Relaxed structures from a DFT study of Ag on C's site in SiC (P63mc)

They can include metastable forms and reference structures, such as a clean host or a free molecule. Learned potentials proposed many of the starting structures, and made any amorphous part.

A periodic cell (AgC47Si48, charge +2, net moment 1 μB), relaxed in DD-RSH-CAM:
96
Lattice="0 0 10.0772 9.2335 5.3309 0 0 10.6619 0" pbc="T T T"
Si 0.001 5.332 0.003
Si 3.089 5.34 0.005
Si 6.155 5.329 0.005
Si 1.544 7.982 0.009
Si 4.604 8 0.009
Si 3.08 10.66 0.003
Si 6.147 10.672 0.009
Si 4.631 13.331 0.005
Si 7.692 13.313 0.009
C 1.608 2.704 1.808
C 7.646 8.026 1.821
C 0.003 10.601 1.821
Si 0.018 1.785 1.94
C 0.001 5.324 1.899
C 3.087 5.335 1.892
C 6.163 5.334 1.901
C 1.54 7.989 1.895
C 4.614 8.001 1.895
C 3.074 10.664 1.898
C 6.151 10.665 1.895
C 4.627 13.331 1.892
C 7.697 13.32 1.896
Si 1.55 4.449 2.502
Si 4.62 4.443 2.519
Si 0.001 7.103 2.52
Si 3.079 7.109 2.513
Si 6.147 7.112 2.505
Si 1.54 9.762 2.505
Si 4.614 9.775 2.52
Si 7.686 9.778 2.505
Si 3.09 12.443 2.502
Si 6.157 12.437 2.513
Si 7.695 15.093 2.505
Ag 9.179 7.081 4.223
C 4.624 4.445 4.415
C 1.549 4.46 4.41
C 3.077 7.11 4.407
C 6.132 7.106 4.417
C 1.553 9.753 4.414
C 4.609 9.775 4.418
C 7.684 9.794 4.415
C 3.099 12.436 4.41
C 6.157 12.434 4.407
C 9.232 12.429 4.418
C 7.683 15.083 4.417
Si 3.106 5.352 5.045
Si 1.545 7.954 5.049
Si 4.575 8.009 5.048
Si 6.122 10.688 5.049
Si 4.649 13.339 5.046
Si 7.686 13.283 5.047
Si 0.001 5.334 5.054
Si 6.151 5.327 5.057
Si 3.082 10.659 5.053
Si 1.788 2.807 5.18
Si 7.402 8.167 5.217
Si 0.003 10.328 5.214
C 0 5.331 6.93
C 3.084 5.336 6.925
C 6.152 5.328 6.932
C 1.54 7.985 6.929
C 4.607 7.998 6.929
C 3.079 10.659 6.929
C 6.147 10.666 6.929
C 4.625 13.328 6.925
C 7.692 13.316 6.929
C 1.558 2.675 6.984
C 7.665 8.011 7.008
C -0.001 10.628 7.006
Si 0.001 3.576 7.574
Si 3.125 3.58 7.584
Si 1.545 6.212 7.57
Si 4.618 6.225 7.57
Si 7.674 6.206 7.578
Si 0 8.826 7.599
Si 3.071 8.882 7.57
Si 6.106 8.912 7.6
Si 1.56 11.538 7.573
Si 7.689 11.543 7.57
Si 4.615 11.556 7.57
Si 6.162 14.211 7.57
C 0.004 3.56 9.448
C 3.117 3.575 9.444
C 1.547 11.548 9.448
C 1.545 6.211 9.46
C 4.624 6.227 9.46
C 7.691 6.216 9.451
C 0.002 8.842 9.456
C 3.071 8.885 9.46
C 6.12 8.906 9.457
C 7.693 11.542 9.46
C 4.614 11.558 9.459
C 6.168 14.216 9.46
Si 1.578 2.687 10.008
Si 7.663 8.015 10.014
Si 0.002 10.623 10.014

A periodic cell (AgC47Si48, charge +1), relaxed in DD-RSH-CAM:
96
Lattice="0 0 10.0772 9.2335 5.3309 0 0 10.6619 0" pbc="T T T"
Si 6.156 5.339 0.005
Si 1.546 7.986 0.023
Si 4.608 8.011 0.002
Si 3.077 10.672 0.002
Si 6.146 10.675 0.003
Si 7.69 13.317 0.022
C 1.633 2.743 1.764
C 7.642 8.054 1.795
C 0.001 10.66 1.849
C 4.63 2.683 1.884
C 0.002 5.339 1.889
C 6.163 5.346 1.899
C 3.094 5.356 1.883
C 1.544 8.006 1.906
C 4.617 8.015 1.89
C 3.072 10.678 1.896
C 6.151 10.679 1.891
C 7.696 13.335 1.904
Si 0.037 1.89 2.07
Si 3.087 1.801 2.489
Si 1.557 4.468 2.492
Si 4.621 4.457 2.516
Si 7.698 4.452 2.515
Si 0.001 7.114 2.522
Si 3.085 7.126 2.518
Si 6.159 7.127 2.499
Si 1.53 9.788 2.517
Si 4.613 9.789 2.519
Si 7.688 9.788 2.505
Si 6.156 12.448 2.518
Ag 9.226 6.806 4.27
C 3.087 1.784 4.399
C 4.62 4.448 4.412
C 1.554 4.485 4.397
C 3.085 7.12 4.411
C 6.143 7.109 4.408
C 1.545 9.762 4.422
C 4.603 9.779 4.415
C 7.689 9.785 4.411
C 6.146 12.42 4.41
C 9.228 12.433 4.417
C 7.652 15.056 4.42
Si -0.001 5.335 5.043
Si 6.151 5.331 5.05
Si 3.102 5.359 5.036
Si 4.593 8.012 5.043
Si 3.071 10.67 5.048
Si 6.128 10.671 5.043
Si 4.64 13.338 5.037
Si 1.712 2.8 5.104
Si 1.54 7.964 5.054
Si 7.676 13.279 5.051
Si 7.506 8.107 5.164
Si 9.203 15.505 5.341
C 1.544 2.675 6.939
C 3.083 5.339 6.915
C 6.154 5.332 6.93
C 1.54 7.985 6.941
C 4.607 8.002 6.924
C 3.073 10.664 6.927
C 6.146 10.665 6.924
C 9.232 10.664 6.924
C 4.624 13.329 6.916
C 7.689 13.313 6.941
C 7.67 8.009 6.988
C 9.227 15.921 7.105
Si 3.113 3.576 7.551
Si 1.546 6.212 7.566
Si 4.617 6.229 7.563
Si 7.68 6.211 7.587
Si 3.07 8.884 7.569
Si 6.118 8.907 7.578
Si 9.232 8.903 7.56
Si 1.546 11.543 7.572
Si 7.686 11.542 7.569
Si 4.613 11.558 7.562
Si 9.232 14.145 7.646
Si 6.161 14.214 7.568
C 1.548 0.9 9.449
C 0.004 3.566 9.435
C 3.118 3.584 9.414
C 6.121 8.914 9.439
C 6.169 3.562 9.46
C 1.545 6.217 9.457
C 4.624 6.236 9.454
C 7.686 6.228 9.46
C 0.002 8.839 9.501
C 3.069 8.894 9.461
C 7.691 11.547 9.459
C 4.613 11.565 9.454
Si 1.583 2.701 9.997
Si 7.663 8.026 10.013
Si -0.001 10.648 10.04
Si 4.628 2.679 10.072
Si 0.001 5.335 10.074
Si 3.09 5.345 10.071

A periodic cell (AgC47Si48, net moment 1 μB), relaxed in DD-RSH-CAM:
96
Lattice="0 0 10.0772 9.2335 5.3309 0 0 10.6619 0" pbc="T T T"
Si 4.624 2.671 0.009
Si 3.086 5.334 0.009
Si 6.158 5.332 0.006
Si 1.535 7.982 0.012
Si 4.607 7.998 0.009
Si 3.071 10.654 0.005
Si 6.142 10.665 0.01
Si 9.223 10.66 0.005
Si 7.691 13.317 0.011
C 1.573 2.687 1.821
C 7.641 8.013 1.831
C 9.22 15.941 1.834
C 3.078 5.336 1.894
C 6.157 5.332 1.891
C 1.531 7.988 1.899
C 4.605 7.997 1.895
C 3.064 10.655 1.894
C 6.144 10.659 1.898
C 9.221 10.655 1.893
C 4.62 13.326 1.895
C 7.688 13.317 1.896
Si 9.211 7.1 2.188
Si 1.536 4.445 2.505
Si 4.617 4.444 2.519
Si 3.071 7.107 2.532
Si 6.14 7.106 2.512
Si 1.523 9.766 2.517
Si 4.604 9.77 2.527
Si 7.68 9.765 2.517
Si 3.076 12.437 2.503
Si 6.149 12.433 2.533
Si 9.223 12.431 2.528
Si 7.684 15.092 2.514
C 1.527 4.51 4.386
C 4.639 4.457 4.397
C 3.075 7.122 4.421
C 6.112 7.099 4.412
C 1.519 9.764 4.421
C 4.602 9.77 4.421
C 7.679 9.76 4.42
C 3.116 12.394 4.384
C 6.158 12.424 4.422
C 9.222 12.428 4.421
C 7.66 15.063 4.414
Ag 0.384 1.976 4.468
Si 6.146 5.325 5.045
Si 1.531 7.968 5.049
Si 4.582 8.005 5.046
Si 3.064 10.655 5.047
Si 6.128 10.669 5.048
Si 9.223 10.655 5.047
Si 7.681 13.289 5.047
Si 4.62 2.691 5.068
Si 3.104 5.329 5.066
Si 7.503 8.046 5.14
Si 9.175 15.784 5.149
Si 2.225 3.066 5.367
C 6.148 5.326 6.933
C 1.532 7.989 6.932
C 4.611 8.004 6.93
C 3.072 10.661 6.932
C 6.147 10.658 6.931
C 9.23 10.657 6.932
C 7.698 13.317 6.931
C 3.083 5.372 6.958
C 7.663 7.999 6.98
C 4.654 13.31 6.958
C 9.219 15.958 6.987
C 1.538 2.665 7.056
Si 3.125 3.58 7.565
Si 1.543 6.22 7.576
Si 4.615 6.235 7.576
Si 7.677 6.208 7.574
Si 3.068 8.879 7.565
Si 6.122 8.902 7.58
Si 9.227 8.889 7.576
Si 1.539 11.541 7.576
Si 7.685 11.544 7.565
Si 4.62 11.552 7.575
Si 6.169 14.205 7.576
Si 9.232 14.175 7.584
C 3.117 3.576 9.458
C 1.535 6.21 9.468
C 4.626 6.228 9.467
C 7.691 6.217 9.453
C -0.001 8.851 9.455
C 3.068 8.878 9.459
C 6.128 8.9 9.451
C 9.224 8.89 9.457
C 1.539 11.54 9.457
C 7.684 11.545 9.459
C 4.606 11.551 9.468
C 6.168 14.219 9.467
Si 1.565 2.681 10.025
Si 7.667 8.007 10.039
Si 9.229 15.964 10.04

A periodic cell (AgC47Si48, charge -1), relaxed in DD-RSH-CAM:
96
Lattice="0 0 10.0772 9.2335 5.3309 0 0 10.6619 0" pbc="T T T"
Si 4.622 2.674 0.005
Si 3.088 5.331 0.005
Si 6.157 5.332 0.009
Si 1.533 7.981 0.019
Si 4.605 8.001 0.014
Si 3.067 10.657 0.006
Si 6.139 10.664 0.017
Si 9.223 10.655 0.006
Si 7.691 13.314 0.016
C 1.608 2.707 1.771
C 7.64 8.015 1.815
C 9.221 15.941 1.822
C 3.081 5.342 1.892
C 6.156 5.332 1.894
C 1.533 7.993 1.906
C 4.606 7.999 1.898
C 3.063 10.657 1.894
C 6.149 10.659 1.904
C 9.221 10.652 1.894
C 4.626 13.326 1.892
C 7.69 13.317 1.9
Si 0.018 1.796 2.181
Si 3.073 1.784 2.496
Si 1.542 4.437 2.498
Si 4.616 4.444 2.519
Si 3.071 7.112 2.535
Si 6.151 7.111 2.514
Si 7.684 9.747 2.525
Si 1.51 9.78 2.527
Si 4.604 9.773 2.529
Si 6.152 12.432 2.535
Si 9.225 12.429 2.53
Si 7.693 15.099 2.517
C 1.536 4.529 4.379
C 4.632 4.454 4.398
C 3.067 7.133 4.423
C 6.095 7.095 4.414
C 7.681 9.733 4.429
C 1.496 9.781 4.43
C 4.596 9.771 4.422
C 3.137 12.395 4.378
C 6.161 12.412 4.424
C 9.219 12.423 4.423
C 7.646 15.047 4.416
Ag 0.318 1.933 4.464
Si 6.144 5.323 5.042
Si 1.52 7.979 5.049
Si 4.578 8.006 5.047
Si 9.22 10.644 5.043
Si 3.053 10.658 5.043
Si 6.132 10.654 5.048
Si 7.678 13.284 5.048
Si 4.618 2.685 5.063
Si 3.098 5.332 5.062
Si 7.496 8.007 5.174
Si 9.136 15.793 5.19
Si 2.179 3.042 5.325
C 6.142 5.323 6.933
C 1.527 7.985 6.935
C 4.603 8.003 6.934
C 3.065 10.66 6.93
C 6.141 10.655 6.933
C 9.226 10.651 6.93
C 7.692 13.309 6.935
C 1.532 2.662 7.042
C 3.077 5.371 6.951
C 7.639 8.005 7.013
C 4.651 13.306 6.95
C 9.212 15.932 7.024
Si 3.119 3.577 7.538
Si 1.538 6.216 7.574
Si 4.61 6.232 7.576
Si 7.674 6.206 7.581
Si 3.061 8.877 7.566
Si 6.112 8.902 7.593
Si 9.219 8.882 7.574
Si 1.529 11.537 7.574
Si 4.614 11.549 7.573
Si 7.68 11.538 7.566
Si 6.164 14.203 7.576
Si 9.226 14.164 7.599
C 3.128 3.583 9.432
C 1.535 6.209 9.468
C 4.625 6.231 9.467
C 7.684 6.213 9.456
C 3.064 8.879 9.46
C 6.119 8.905 9.459
C 9.227 8.891 9.45
C 1.541 11.541 9.451
C 7.682 11.541 9.461
C 4.606 11.552 9.467
C 6.17 14.217 9.467
C 9.231 14.172 9.465
Si 1.576 2.687 10.009
Si 7.67 8.004 10.042
Si 9.228 15.968 10.045

A periodic cell (AgC47Si48, charge -2, net moment 1 μB), relaxed in DD-RSH-CAM:
96
Lattice="0 0 10.0772 9.2335 5.3309 0 0 10.6619 0" pbc="T T T"
Si 4.617 2.676 0.003
Si 3.087 5.325 0.003
Si 6.162 5.335 0.011
Si 1.532 7.975 0.019
Si 4.604 8.002 0.018
Si 3.063 10.658 0.007
Si 6.134 10.666 0.018
Si 9.222 10.652 0.007
Si 7.693 13.313 0.018
C 1.602 2.702 1.782
C 7.643 8.017 1.825
C 9.225 15.938 1.827
C 3.082 5.335 1.889
C 6.161 5.334 1.895
C 1.536 7.982 1.902
C 4.604 7.997 1.9
C 3.061 10.656 1.893
C 6.142 10.667 1.902
C 9.22 10.65 1.893
C 4.623 13.328 1.889
C 7.689 13.316 1.901
Si 0.017 1.788 2.214
Si 3.068 1.782 2.503
Si 1.538 4.431 2.503
Si 4.62 4.444 2.521
Si 3.074 7.102 2.542
Si 6.153 7.115 2.524
Si 1.516 9.765 2.534
Si 4.602 9.773 2.532
Si 7.676 9.758 2.534
Si 6.149 12.439 2.542
Si 9.225 12.427 2.532
Si 7.699 15.099 2.525
C 1.534 4.527 4.38
C 4.644 4.458 4.399
C 3.082 7.102 4.427
C 6.097 7.111 4.418
C 1.548 9.698 4.426
C 4.597 9.773 4.423
C 7.634 9.816 4.426
C 3.15 12.391 4.378
C 6.153 12.443 4.428
C 9.223 12.422 4.423
C 7.667 15.052 4.419
Ag 0.266 1.929 4.476
Si 6.167 5.337 5.036
Si 1.541 7.947 5.046
Si 4.585 8.003 5.043
Si 3.051 10.649 5.036
Si 9.209 10.645 5.036
Si 6.114 10.688 5.045
Si 7.684 13.297 5.043
Si 4.615 2.695 5.061
Si 3.103 5.314 5.061
Si 7.498 8.086 5.16
Si 9.214 15.775 5.162
Si 2.153 3.019 5.304
C 6.147 5.326 6.932
C 1.529 7.976 6.936
C 4.6 8.003 6.934
C 3.063 10.658 6.929
C 6.133 10.662 6.935
C 9.223 10.651 6.929
C 7.692 13.31 6.935
C 1.523 2.656 7.034
C 3.079 5.367 6.95
C 7.628 8.016 7.022
C 4.649 13.31 6.95
C 9.217 15.925 7.023
Si 3.11 3.572 7.522
Si 1.539 6.21 7.572
Si 4.612 6.232 7.573
Si 7.685 6.213 7.569
Si 3.059 8.874 7.564
Si 6.11 8.904 7.592
Si 9.211 8.877 7.567
Si 1.521 11.534 7.568
Si 7.676 11.539 7.564
Si 4.609 11.554 7.572
Si 6.165 14.205 7.573
Si 9.228 14.166 7.592
C 3.122 3.579 9.425
C 1.535 6.204 9.466
C 4.626 6.23 9.467
C 7.688 6.215 9.454
C 3.062 8.877 9.461
C 6.113 8.908 9.464
C 9.225 8.89 9.45
C 1.539 11.54 9.45
C 7.68 11.54 9.461
C 4.601 11.554 9.466
C 6.17 14.219 9.467
C 9.232 14.167 9.464
Si 1.569 2.683 10.017
Si 7.669 8.004 10.051
Si 9.228 15.967 10.052

A periodic cell (AgC47Si48, net moment 1 μB), relaxed in DD-RSH-CAM:
96
Lattice="0 0 10.0772 9.2335 5.3309 0 0 10.6619 0" pbc="T T T"
Si 4.626 2.681 0.008
Si 3.084 5.35 0.008
Si 1.535 7.995 0.002
Si 7.693 13.324 0.003
C 1.554 2.701 1.848
C 7.635 8.045 1.809
C 9.218 15.969 1.82
C 4.615 2.681 1.893
C 6.149 5.348 1.882
C 3.079 5.352 1.892
C 1.535 8.004 1.888
C 4.607 8.014 1.883
C 3.07 10.683 1.884
C 6.14 10.677 1.881
C 9.228 10.669 1.879
C 7.683 13.329 1.887
Si 9.187 7.141 2.214
Si 3.073 1.797 2.513
Si 7.681 4.445 2.504
Si 1.538 4.466 2.511
Si 4.613 4.459 2.521
Si 3.072 7.128 2.525
Si 6.142 7.123 2.502
Si 1.527 9.788 2.491
Si 4.604 9.789 2.517
Si 7.68 9.794 2.495
Si 6.148 12.446 2.524
Si 9.226 12.444 2.512
C 3.119 1.803 4.413
C 1.566 4.524 4.405
C 4.615 4.461 4.415
C 3.08 7.143 4.416
C 6.135 7.121 4.403
C 1.567 9.803 4.371
C 4.604 9.788 4.411
C 7.691 9.805 4.394
C 6.15 12.42 4.413
C 9.226 12.421 4.394
C 7.605 15.05 4.383
Ag 0.128 1.371 4.488
Si 4.651 2.688 5.043
Si 0.003 5.343 5.037
Si 6.147 5.34 5.037
Si 3.102 5.38 5.042
Si 4.593 8.021 5.037
Si 3.076 10.688 5.038
Si 6.132 10.676 5.036
Si 1.506 7.993 5.065
Si 7.553 8.104 5.083
Si 7.692 13.289 5.057
Si 1.772 2.861 5.167
Si 9.194 15.219 5.343
C 4.625 2.679 6.929
C 0.002 5.343 6.924
C 3.092 5.347 6.927
C 6.158 5.34 6.923
C 4.617 8.012 6.92
C 7.69 8.014 6.939
C 3.07 10.675 6.923
C 6.147 10.669 6.919
C 1.583 2.712 7.004
C 9.227 5.329 7.045
C 1.566 7.982 6.952
C 7.667 13.308 6.952
Si 1.544 0.907 7.567
Si 0.009 3.576 7.559
Si 3.121 3.59 7.589
Si 6.16 3.556 7.568
Si 1.555 6.22 7.569
Si 4.621 6.24 7.557
Si 7.686 6.23 7.565
Si -0.001 8.84 7.567
Si 3.079 8.891 7.564
Si 6.136 8.906 7.552
Si 7.683 11.549 7.566
Si 4.614 11.566 7.557
C 7.682 6.232 9.445
C 6.131 8.909 9.429
C 9.231 8.895 9.442
C 1.541 0.901 9.451
C 3.106 3.582 9.467
C 6.161 3.567 9.46
C 1.54 6.216 9.459
C 4.616 6.24 9.45
C 3.07 8.901 9.457
C 7.689 11.546 9.455
C 4.612 11.569 9.45
C 9.231 14.181 9.457
Si 1.555 2.688 10.042
Si 7.667 8.02 10.021
Si 9.226 15.971 10.021
Si 6.15 5.345 10.073
Si 4.605 8.013 10.072
Si 3.075 10.678 10.074
Si 6.144 10.675 10.071
Si 9.231 10.667 10.072

A periodic cell (AgC47Si48, charge -3), relaxed in DD-RSH-CAM:
96
Lattice="0 0 10.0772 9.2335 5.3309 0 0 10.6619 0" pbc="T T T"
Si 4.64 2.682 0.011
Si 3.097 5.34 0.008
Si 4.606 8.014 0.01
Si 6.149 10.674 0.008
C 1.583 2.699 1.815
C 7.657 8.025 1.816
C 0.002 10.59 1.772
C 0.003 5.322 1.881
C 3.091 5.336 1.889
C 6.163 5.343 1.883
C 1.546 7.988 1.877
C 4.609 8 1.89
C 3.078 10.676 1.883
C 6.154 10.669 1.889
C 4.634 13.331 1.893
C 7.702 13.318 1.873
Si 0.004 1.748 2.237
Si 3.072 1.795 2.53
Si 1.55 4.434 2.513
Si 4.628 4.447 2.527
Si 0.005 7.098 2.514
Si 3.077 7.107 2.534
Si 6.16 7.126 2.529
Si 1.53 9.777 2.497
Si 4.612 9.778 2.524
Si 7.689 9.761 2.519
Si 6.171 12.439 2.532
Si 7.708 15.105 2.497
C 4.635 4.445 4.417
C 1.575 4.49 4.402
C 0.007 7.06 4.39
C 3.06 7.097 4.417
C 6.031 7.136 4.409
C 1.62 9.72 4.368
C 4.606 9.786 4.411
C 7.668 9.787 4.409
C 6.2 12.419 4.413
C 3.217 12.451 4.409
C 7.616 15.039 4.366
Ag 0.06 1.486 4.505
Si 0.004 5.297 5.021
Si 3.098 5.34 5.031
Si 6.169 5.361 5.019
Si 4.552 8.019 5.033
Si 3.075 10.688 5.023
Si 6.149 10.667 5.029
Si 4.693 13.336 5.037
Si 1.799 2.78 5.15
Si 1.51 7.971 5.057
Si 7.497 8.049 5.138
Si 7.736 13.299 5.054
Si 9.225 15.289 5.278
C 0.004 5.333 6.919
C 3.098 5.341 6.923
C 6.166 5.342 6.915
C 1.574 7.968 6.945
C 4.609 8.013 6.928
C 3.072 10.672 6.919
C 6.145 10.676 6.923
C 4.641 13.338 6.928
C 7.666 13.303 6.947
C 0.001 0.027 7.012
C 1.607 2.72 7.027
C 7.638 8.057 7.019
Si 1.546 0.923 7.547
Si 7.695 6.256 7.542
Si 0.007 8.853 7.489
Si 0.007 3.559 7.552
Si 3.128 3.586 7.578
Si 1.559 6.21 7.559
Si 4.623 6.238 7.551
Si 3.075 8.887 7.561
Si 6.12 8.923 7.583
Si 7.689 11.546 7.559
Si 4.619 11.568 7.551
Si 6.17 14.22 7.561
C 0.007 3.561 9.441
C 7.691 6.228 9.434
C 0.012 8.846 9.409
C 1.556 11.559 9.437
C 3.137 3.585 9.46
C 6.177 3.568 9.457
C 1.551 6.207 9.454
C 4.629 6.242 9.451
C 3.074 8.901 9.455
C 6.117 8.916 9.46
C 7.699 11.54 9.454
C 4.62 11.57 9.45
Si 1.567 2.685 10.041
Si 7.682 8.012 10.041
Si 0.004 10.635 10.007
Si 0.008 5.321 10.076
Si 6.169 5.347 10.075
Si 1.536 7.992 10.067
Si 3.078 10.679 10.075
Si 7.715 13.326 10.065

A periodic cell (AgC47Si48, charge -1, net moment 2 μB), relaxed in DD-RSH-CAM:
96
Lattice="0 0 10.0772 9.2335 5.3309 0 0 10.6619 0" pbc="T T T"
Si 4.628 2.675 0.009
Si 0 5.321 0.003
Si 3.092 5.335 0.009
Si 6.164 5.335 0.003
Si 1.537 7.98 0.006
Si 4.606 8.006 0.007
Si 3.07 10.666 0.003
Si 6.141 10.667 0.006
Si 7.699 13.312 0.007
C 1.601 2.7 1.795
C 7.624 8.032 1.787
C 9.23 15.913 1.788
C 3.086 5.336 1.892
C 6.164 5.335 1.895
C 1.54 7.983 1.89
C 4.605 8 1.89
C 9.232 10.65 1.895
C 3.067 10.666 1.895
C 6.145 10.668 1.889
C 4.626 13.33 1.892
C 7.693 13.314 1.891
Si 9.223 7.102 2.09
Si 3.071 1.789 2.514
Si 1.547 4.429 2.514
Si 4.622 4.444 2.521
Si 3.077 7.107 2.524
Si 6.155 7.121 2.513
Si 1.523 9.765 2.514
Si 4.608 9.776 2.522
Si 7.68 9.763 2.514
Si 6.155 12.437 2.524
Si 9.232 12.429 2.522
Si 7.706 15.097 2.513
Ag 0.032 1.795 4.322
C 4.629 4.449 4.414
C 1.577 4.501 4.412
C 0.001 7.092 4.415
C 3.082 7.109 4.412
C 6.09 7.115 4.411
C 1.572 9.702 4.411
C 4.605 9.781 4.415
C 7.649 9.835 4.411
C 3.151 12.44 4.412
C 6.161 12.44 4.412
C 7.669 15.045 4.412
Si 6.169 5.338 5.034
Si 3.109 5.357 5.038
Si 1.548 7.951 5.038
Si 4.582 8.011 5.037
Si 9.231 10.648 5.034
Si 3.067 10.665 5.034
Si 6.123 10.691 5.038
Si 4.657 13.341 5.039
Si 7.691 13.29 5.037
Si 1.816 2.822 5.192
Si 7.455 8.14 5.168
Si 0.007 10.381 5.168
C 0 5.325 6.922
C 3.091 5.341 6.926
C 6.158 5.331 6.922
C 1.542 7.977 6.926
C 4.604 8.003 6.926
C 3.074 10.663 6.922
C 6.141 10.672 6.926
C 4.633 13.333 6.926
C 7.694 13.312 6.926
C 1.59 2.694 7.026
C 7.649 8.022 7.014
C 0 10.609 7.013
Si 0.002 3.558 7.561
Si 3.125 3.58 7.588
Si 1.547 6.208 7.562
Si 4.622 6.23 7.562
Si 7.691 6.216 7.56
Si 0.002 8.836 7.583
Si 3.067 8.883 7.561
Si 6.116 8.91 7.583
Si 1.545 11.547 7.562
Si 7.688 11.54 7.561
Si 4.612 11.561 7.562
Si 6.169 14.214 7.562
C 0.001 3.561 9.442
C 7.69 6.216 9.439
C 0.003 8.831 9.444
C 6.11 8.913 9.444
C 1.546 11.546 9.442
C 3.127 3.582 9.45
C 1.546 6.205 9.456
C 4.627 6.231 9.457
C 3.066 8.886 9.456
C 7.69 11.538 9.456
C 4.609 11.562 9.456
C 6.172 14.217 9.458
Si 1.567 2.681 10.026
Si 7.665 8.012 10.022
Si 0 10.627 10.023

A periodic cell (AgC47Si48, charge +1, net moment 2 μB), relaxed in DD-RSH-CAM:
96
Lattice="0 0 10.0772 9.2335 5.3309 0 0 10.6619 0" pbc="T T T"
Si 3.09 5.343 0.006
Si 6.156 5.332 0.001
Si 1.541 7.983 0.007
Si 4.607 8.003 -0.001
Si 3.074 10.664 -0.001
Si 6.146 10.667 0
Si 9.232 10.66 -0.001
Si 4.631 13.333 0.007
Si 7.692 13.312 0.005
C 1.58 2.697 1.817
C 7.635 8.027 1.808
C 9.222 15.944 1.819
C 4.624 2.669 1.891
C 3.084 5.343 1.889
C 6.156 5.334 1.893
C 1.535 7.992 1.893
C 4.608 8.003 1.885
C 3.067 10.667 1.895
C 6.146 10.663 1.887
C 9.23 10.657 1.892
C 7.69 13.317 1.889
Si 9.211 7.12 2.092
Si 3.082 1.787 2.502
Si 4.615 4.446 2.518
Si 1.548 4.454 2.505
Si 3.076 7.117 2.517
Si 6.142 7.112 2.503
Si 1.525 9.77 2.504
Si 4.608 9.776 2.517
Si 7.683 9.773 2.503
Si 6.153 12.432 2.517
Si 9.228 12.434 2.518
Si 7.685 15.09 2.507
Ag 0.169 1.734 4.36
C 4.616 4.447 4.412
C 1.581 4.538 4.403
C 3.082 7.141 4.408
C 6.109 7.102 4.406
C 1.525 9.767 4.411
C 4.601 9.778 4.413
C 7.687 9.772 4.408
C 3.13 12.441 4.404
C 6.155 12.409 4.407
C 9.227 12.43 4.414
C 7.63 15.02 4.407
Si 0.002 5.33 5.042
Si 6.144 5.323 5.043
Si 3.113 5.385 5.041
Si 1.535 7.969 5.043
Si 4.583 8.016 5.039
Si 3.068 10.669 5.045
Si 6.128 10.665 5.04
Si 4.657 13.334 5.042
Si 7.673 13.264 5.042
Si 7.485 8.078 5.139
Si 1.899 2.917 5.214
Si 9.155 15.644 5.198
C 0.001 5.329 6.923
C 3.09 5.344 6.927
C 6.154 5.328 6.924
C 1.54 7.986 6.927
C 4.611 8.002 6.923
C 3.075 10.663 6.924
C 6.149 10.662 6.923
C 4.631 13.329 6.927
C 7.693 13.311 6.928
C 1.582 2.694 7.018
C 7.677 8.001 6.971
C 9.225 15.947 7.009
Si 0.005 3.568 7.563
Si 3.131 3.584 7.596
Si 1.547 6.213 7.564
Si 4.622 6.23 7.564
Si 7.679 6.207 7.569
Si 0.001 8.83 7.596
Si 3.071 8.884 7.562
Si 6.124 8.903 7.574
Si 1.551 11.545 7.562
Si 7.69 11.539 7.564
Si 4.616 11.556 7.562
Si 6.166 14.211 7.565
C 0 3.559 9.443
C 7.689 6.219 9.446
C 6.126 8.904 9.439
C 1.541 11.55 9.444
C 3.121 3.58 9.46
C 1.544 6.211 9.456
C 4.625 6.23 9.455
C 0.001 8.843 9.458
C 3.069 8.887 9.455
C 7.691 11.541 9.454
C 4.612 11.558 9.455
C 6.168 14.218 9.456
Si 1.569 2.686 10.019
Si 7.663 8.014 10.015
Si 9.23 15.961 10.021

A periodic cell (AgC47Si48, net moment 3 μB), relaxed in DD-RSH-CAM:
96
Lattice="0 0 10.0772 9.2335 5.3309 0 0 10.6619 0" pbc="T T T"
Si 4.632 2.675 0.015
Si 0.004 5.326 0.01
Si 3.094 5.34 0.015
Si 6.165 5.336 0.011
Si 1.542 7.983 0.014
Si 4.607 8.006 0.014
Si 3.075 10.667 0.01
Si 6.145 10.671 0.014
Si 7.698 13.314 0.015
C 1.584 2.692 1.83
C 7.652 8.023 1.825
C 0.003 10.611 1.827
C 0.002 5.324 1.902
C 3.089 5.338 1.898
C 6.165 5.336 1.903
C 1.542 7.987 1.897
C 4.611 8.002 1.897
C 3.074 10.667 1.901
C 6.149 10.669 1.896
C 4.629 13.333 1.898
C 7.697 13.318 1.898
Si -0.001 1.777 2.184
Si 3.087 1.786 2.519
Si 1.551 4.445 2.52
Si 4.624 4.446 2.53
Si 0.002 7.102 2.529
Si 3.08 7.109 2.532
Si 6.15 7.117 2.52
Si 1.538 9.762 2.519
Si 4.612 9.777 2.529
Si 7.684 9.777 2.519
Si 6.158 12.44 2.532
Si 7.7 15.094 2.521
Ag 0.002 1.781 4.439
C 1.584 4.513 4.415
C 4.631 4.45 4.423
C 0.003 7.097 4.423
C 3.083 7.11 4.42
C 6.078 7.114 4.417
C 1.586 9.695 4.415
C 4.609 9.781 4.423
C 7.649 9.852 4.415
C 3.165 12.441 4.415
C 6.16 12.441 4.42
C 7.663 15.035 4.417
Si 0.002 5.326 5.045
Si 6.167 5.337 5.046
Si 3.117 5.364 5.048
Si 1.554 7.946 5.048
Si 4.574 8.013 5.047
Si 3.077 10.665 5.045
Si 6.12 10.7 5.048
Si 4.666 13.344 5.048
Si 7.688 13.282 5.047
Si 1.841 2.837 5.17
Si 7.403 8.175 5.167
Si 0.012 10.323 5.166
C 0.003 5.329 6.931
C 3.094 5.342 6.936
C 6.162 5.334 6.932
C 1.544 7.982 6.937
C 4.607 8.005 6.936
C 3.078 10.665 6.931
C 6.145 10.672 6.937
C 4.634 13.335 6.936
C 7.697 13.314 6.937
C 1.583 2.69 7.009
C 7.658 8.021 7.008
C 0.004 10.616 7.008
Si 0.004 3.564 7.566
Si 3.123 3.58 7.595
Si 1.549 6.211 7.571
Si 4.626 6.232 7.57
Si 7.692 6.217 7.565
Si 0.005 8.84 7.594
Si 3.071 8.886 7.57
Si 6.12 8.91 7.595
Si 1.55 11.548 7.566
Si 7.692 11.542 7.57
Si 4.615 11.563 7.571
Si 6.171 14.216 7.571
C 0.004 3.558 9.453
C 3.12 3.578 9.464
C 1.548 6.21 9.464
C 4.629 6.231 9.465
C 7.697 6.22 9.451
C 0.005 8.843 9.463
C 3.07 8.889 9.464
C 6.122 8.909 9.463
C 7.694 11.541 9.464
C 1.545 11.552 9.452
C 4.612 11.562 9.464
C 6.172 14.22 9.465
Si 1.569 2.683 10.037
Si 7.67 8.014 10.035
Si 0.003 10.631 10.036
